Relaxed structures from a DFT study of these cases:
- Al in place of one Si atom in the top plane of the Si-terminated tetragonal MoSi2(112) surface
- Al in place of one Si atom 0.5 Å below the Si-terminated tetragonal MoSi2(112) surface
- Al in place of one Si atom 2.5 Å below the Si-terminated tetragonal MoSi2(112) surface
- Al in place of one Si atom 4.4 Å below the Si-terminated tetragonal MoSi2(112) surface

They can include metastable forms, forms that only their symmetry keeps from distorting, and reference structures, such as a clean host or a free molecule. Many lattices were held, and may come from another functional. Learned potentials proposed many of the starting structures, and made any amorphous part.

A slab (1 Al, 20 Mo and 47 Si atoms), relaxed in rev-vdW-DF2 with the first 20 atoms held:
68
Lattice="9.0932 0 0 -4.5466 9.0856 0 0 0 24" pbc="T T F"
Si 2.273 3.452 5.5
Si 6.82 3.452 5.5
Si -2.273 7.995 5.5
Si 2.273 7.995 5.5
Si 0 2.289 6.172
Si 4.546 2.289 6.172
Si 0 6.832 6.172
Si 4.546 6.832 6.172
Mo 2.273 1.168 6.82
Mo 6.82 1.168 6.82
Mo -2.273 5.711 6.82
Mo 2.273 5.711 6.82
Si 0 0.047 7.468
Si 4.546 0.047 7.468
Si 0 4.59 7.468
Si 4.546 4.59 7.468
Si 2.273 3.426 8.141
Si 6.82 3.426 8.141
Si -2.273 7.969 8.141
Si 2.273 7.969 8.141
Mo 0.001 2.294 8.789
Mo 4.546 2.294 8.789
Mo 0 6.835 8.788
Mo 4.547 6.835 8.789
Si 2.273 1.163 9.404
Si 6.82 1.163 9.404
Si -2.273 5.705 9.403
Si 2.273 5.704 9.403
Si 0 0.009 10.099
Si 4.547 0.008 10.099
Si 0.001 4.549 10.102
Si 4.546 4.55 10.101
Mo 6.818 3.423 10.74
Mo -2.273 7.964 10.739
Mo 2.272 7.964 10.734
Mo 2.273 3.422 10.75
Si 0.001 2.304 11.441
Si 4.546 2.304 11.439
Si 0 6.844 11.431
Si 4.548 6.847 11.433
Si 2.272 1.141 12.08
Si 6.819 1.139 12.077
Si -2.275 5.682 12.079
Si 2.275 5.685 12.074
Mo 4.551 0.013 12.706
Mo 9.084 0.015 12.704
Mo -0.006 4.56 12.718
Mo 4.549 4.559 12.719
Si 2.266 3.406 13.32
Si 6.83 3.392 13.288
Si -2.268 7.941 13.297
Si 2.28 7.944 13.294
Si 4.52 2.286 14.231
Si -0.015 6.832 14.198
Si 4.535 6.838 14.196
Si 0.009 2.292 14.262
Mo 2.27 1.062 14.617
Mo 6.815 1.111 14.639
Mo -2.275 5.654 14.637
Mo 2.274 5.692 14.619
Si 4.497 0.018 15.311
Si 9.046 0.016 15.307
Si -0.015 4.577 15.332
Si 4.512 4.586 15.329
Si 6.688 3.339 15.741
Si -2.463 7.868 15.763
Si 2.074 7.883 15.762
Al 2.214 3.304 15.881

A slab (1 Al, 20 Mo and 47 Si atoms), relaxed in rev-vdW-DF2 with the first 20 atoms held:
68
Lattice="9.0932 0 0 -4.5466 9.0856 0 0 0 24" pbc="T T F"
Si 2.273 3.452 5.5
Si 6.82 3.452 5.5
Si -2.273 7.995 5.5
Si 2.273 7.995 5.5
Si 0 2.289 6.172
Si 4.546 2.289 6.172
Si 0 6.832 6.172
Si 4.546 6.832 6.172
Mo 2.273 1.168 6.82
Mo 6.82 1.168 6.82
Mo -2.273 5.711 6.82
Mo 2.273 5.711 6.82
Si 0 0.047 7.468
Si 4.546 0.047 7.468
Si 0 4.59 7.468
Si 4.546 4.59 7.468
Si 2.273 3.426 8.141
Si 6.82 3.426 8.141
Si -2.273 7.969 8.141
Si 2.273 7.969 8.141
Mo 0 2.295 8.79
Mo 4.547 2.293 8.79
Mo 0 6.834 8.791
Mo 4.547 6.835 8.792
Si 2.274 1.163 9.401
Si 6.819 1.163 9.401
Si -2.272 5.703 9.403
Si 2.272 5.703 9.403
Si 0 0.008 10.098
Si 4.547 0.006 10.097
Si 4.547 4.547 10.099
Si 0 4.551 10.117
Mo 2.275 3.422 10.745
Mo 6.817 3.422 10.745
Mo -2.277 7.965 10.741
Mo 2.276 7.965 10.741
Si 0 2.303 11.425
Si 4.546 2.303 11.43
Si 0.001 6.841 11.432
Si 4.548 6.843 11.43
Si 2.277 1.142 12.074
Si 6.816 1.143 12.074
Si -2.274 5.686 12.075
Si 2.273 5.686 12.077
Mo -0.002 0.027 12.708
Mo 4.545 0.006 12.704
Mo -0.001 4.557 12.724
Mo 4.545 4.554 12.725
Si 2.266 3.416 13.307
Si 6.829 3.416 13.311
Si -2.268 7.942 13.301
Si 2.281 7.943 13.299
Si -0.004 2.258 14.164
Si 4.541 2.267 14.178
Si -0.015 6.813 14.205
Si 4.534 6.838 14.198
Mo 2.281 1.106 14.629
Mo 6.807 1.108 14.629
Mo -2.319 5.677 14.621
Mo 2.314 5.676 14.624
Si 4.503 0.011 15.302
Si 9.043 0.025 15.308
Si 4.531 4.53 15.33
Al -0.029 4.586 15.5
Si 2.226 3.345 15.75
Si 6.749 3.349 15.758
Si -2.472 7.884 15.777
Si 2.1 7.879 15.771

A slab (1 Al, 20 Mo and 47 Si atoms), relaxed in rev-vdW-DF2 with the first 20 atoms held:
68
Lattice="9.0932 0 0 -4.5466 9.0856 0 0 0 24" pbc="T T F"
Si 2.273 3.452 5.5
Si 6.82 3.452 5.5
Si -2.273 7.995 5.5
Si 2.273 7.995 5.5
Si 0 2.289 6.172
Si 4.546 2.289 6.172
Si 0 6.832 6.172
Si 4.546 6.832 6.172
Mo 2.273 1.168 6.82
Mo 6.82 1.168 6.82
Mo -2.273 5.711 6.82
Mo 2.273 5.711 6.82
Si 0 0.047 7.468
Si 4.546 0.047 7.468
Si 0 4.59 7.468
Si 4.546 4.59 7.468
Si 2.273 3.426 8.141
Si 6.82 3.426 8.141
Si -2.273 7.969 8.141
Si 2.273 7.969 8.141
Mo -0.001 2.295 8.786
Mo 4.548 2.295 8.786
Mo 0.004 6.833 8.786
Mo 4.543 6.833 8.786
Si 2.273 1.161 9.405
Si 6.82 1.162 9.403
Si -2.273 5.703 9.402
Si 2.274 5.705 9.407
Si -0.001 0.009 10.098
Si 4.548 0.01 10.097
Si 0.001 4.554 10.101
Si 4.546 4.554 10.101
Mo 2.272 3.416 10.744
Mo 6.819 3.427 10.743
Mo -2.274 7.966 10.707
Mo 2.272 7.959 10.738
Si 0.004 2.302 11.429
Si 4.544 2.302 11.429
Si -0.013 6.857 11.445
Si 4.566 6.858 11.446
Si 2.273 1.115 12.095
Si 6.819 1.145 12.077
Si -2.275 5.667 12.086
Si 2.273 5.684 12.074
Mo 4.58 0.043 12.702
Mo 9.054 0.04 12.706
Mo 0.002 4.555 12.72
Mo 4.538 4.557 12.719
Si 2.276 3.393 13.301
Si 6.823 3.397 13.307
Al -2.256 7.912 13.308
Si 2.284 7.945 13.298
Si -0.023 2.288 14.187
Si 4.528 2.288 14.194
Si -0.028 6.807 14.199
Si 4.523 6.82 14.196
Mo 6.814 1.112 14.648
Mo 2.27 5.655 14.635
Mo 2.264 1.134 14.664
Mo -2.281 5.613 14.674
Si 4.449 0.031 15.304
Si 9.028 0.052 15.317
Si -0.046 4.557 15.326
Si 4.483 4.558 15.32
Si 2.067 3.332 15.775
Si 6.595 3.308 15.779
Si -2.619 7.847 15.779
Si 1.948 7.863 15.751

A slab (1 Al, 20 Mo and 47 Si atoms), relaxed in rev-vdW-DF2 with the first 20 atoms held:
68
Lattice="9.0932 0 0 -4.5466 9.0856 0 0 0 24" pbc="T T F"
Si 2.273 3.452 5.5
Si 6.82 3.452 5.5
Si -2.273 7.995 5.5
Si 2.273 7.995 5.5
Si 0 2.289 6.172
Si 4.546 2.289 6.172
Si 0 6.832 6.172
Si 4.546 6.832 6.172
Mo 2.273 1.168 6.82
Mo 6.82 1.168 6.82
Mo -2.273 5.711 6.82
Mo 2.273 5.711 6.82
Si 0 0.047 7.468
Si 4.546 0.047 7.468
Si 0 4.59 7.468
Si 4.546 4.59 7.468
Si 2.273 3.426 8.141
Si 6.82 3.426 8.141
Si -2.273 7.969 8.141
Si 2.273 7.969 8.141
Mo -0.001 2.295 8.784
Mo 4.548 2.295 8.785
Mo 0.004 6.834 8.785
Mo 4.544 6.834 8.785
Si 2.274 1.161 9.406
Si 6.821 1.162 9.403
Si -2.273 5.703 9.402
Si 2.273 5.705 9.407
Si -0.001 0.009 10.097
Si 4.548 0.009 10.098
Si 0.003 4.554 10.102
Si 4.548 4.554 10.101
Mo 2.274 3.415 10.743
Mo 6.821 3.427 10.742
Mo -2.273 7.965 10.706
Mo 2.274 7.959 10.737
Si 0.005 2.302 11.429
Si 4.545 2.301 11.428
Si -0.021 6.857 11.447
Si 4.558 6.858 11.445
Si 2.273 1.114 12.096
Si 6.822 1.144 12.077
Si -2.273 5.667 12.085
Si 2.275 5.683 12.074
Mo 4.586 0.039 12.705
Mo 9.06 0.042 12.701
Mo 0.004 4.556 12.719
Mo 4.54 4.555 12.715
Si 2.285 3.391 13.3
Si 6.832 3.395 13.307
Al -2.295 7.91 13.308
Si 2.258 7.944 13.297
Si -0.011 2.288 14.199
Si 4.542 2.29 14.19
Si 0.022 6.819 14.199
Si 4.574 6.805 14.201
Mo 6.828 1.11 14.648
Mo 2.273 5.652 14.635
Mo 2.286 1.132 14.664
Mo -2.274 5.611 14.673
Si 0.097 0.029 15.301
Si 4.612 0.042 15.312
Si 4.496 4.549 15.317
Si -0.032 4.559 15.324
Si 2.073 3.327 15.775
Si 6.615 3.308 15.781
Si -1.928 7.844 15.781
Si 2.604 7.861 15.751

A slab (1 Al, 20 Mo and 47 Si atoms), relaxed in rev-vdW-DF2 with the first 20 atoms held:
68
Lattice="9.0932 0 0 -4.5466 9.0856 0 0 0 24" pbc="T T F"
Si 2.273 3.452 5.5
Si 6.82 3.452 5.5
Si -2.273 7.995 5.5
Si 2.273 7.995 5.5
Si 0 2.289 6.172
Si 4.546 2.289 6.172
Si 0 6.832 6.172
Si 4.546 6.832 6.172
Mo 2.273 1.168 6.82
Mo 6.82 1.168 6.82
Mo -2.273 5.711 6.82
Mo 2.273 5.711 6.82
Si 0 0.047 7.468
Si 4.546 0.047 7.468
Si 0 4.59 7.468
Si 4.546 4.59 7.468
Si 2.273 3.426 8.141
Si 6.82 3.426 8.141
Si -2.273 7.969 8.141
Si 2.273 7.969 8.141
Mo 0 2.298 8.747
Mo 4.547 2.287 8.781
Mo 0 6.83 8.79
Mo 4.547 6.839 8.787
Si 2.26 1.171 9.413
Si 6.834 1.171 9.413
Si -2.271 5.703 9.403
Si 2.271 5.703 9.403
Si 0.001 0.007 10.109
Si 4.547 0.008 10.097
Si 0 4.524 10.114
Si 4.547 4.551 10.098
Mo 2.305 3.441 10.733
Mo 6.785 3.44 10.734
Mo -2.272 7.961 10.742
Mo 2.269 7.961 10.743
Si 4.548 2.298 11.431
Si 0.002 6.843 11.424
Si 4.548 6.837 11.426
Al 0.002 2.284 11.457
Si 2.27 1.132 12.083
Si 6.823 1.133 12.083
Si -2.278 5.685 12.079
Si 2.276 5.686 12.078
Mo 4.544 0.016 12.724
Mo -0.003 4.605 12.746
Mo 4.543 4.557 12.73
Mo 4.544 9.063 12.746
Si 2.264 3.399 13.282
Si 6.844 3.398 13.285
Si -2.262 7.938 13.301
Si 2.28 7.938 13.301
Si -0.026 2.28 14.194
Si 4.52 2.287 14.187
Si -0.027 6.819 14.182
Si 4.52 6.821 14.192
Mo 2.274 1.101 14.647
Mo 6.81 1.103 14.648
Mo -2.278 5.646 14.648
Mo 2.269 5.644 14.647
Si 4.481 0.035 15.332
Si 9.024 0.033 15.348
Si -0.066 4.573 15.345
Si 4.48 4.573 15.332
Si 2 3.308 15.743
Si 6.545 3.311 15.745
Si 1.982 7.847 15.754
Si -2.557 7.853 15.755
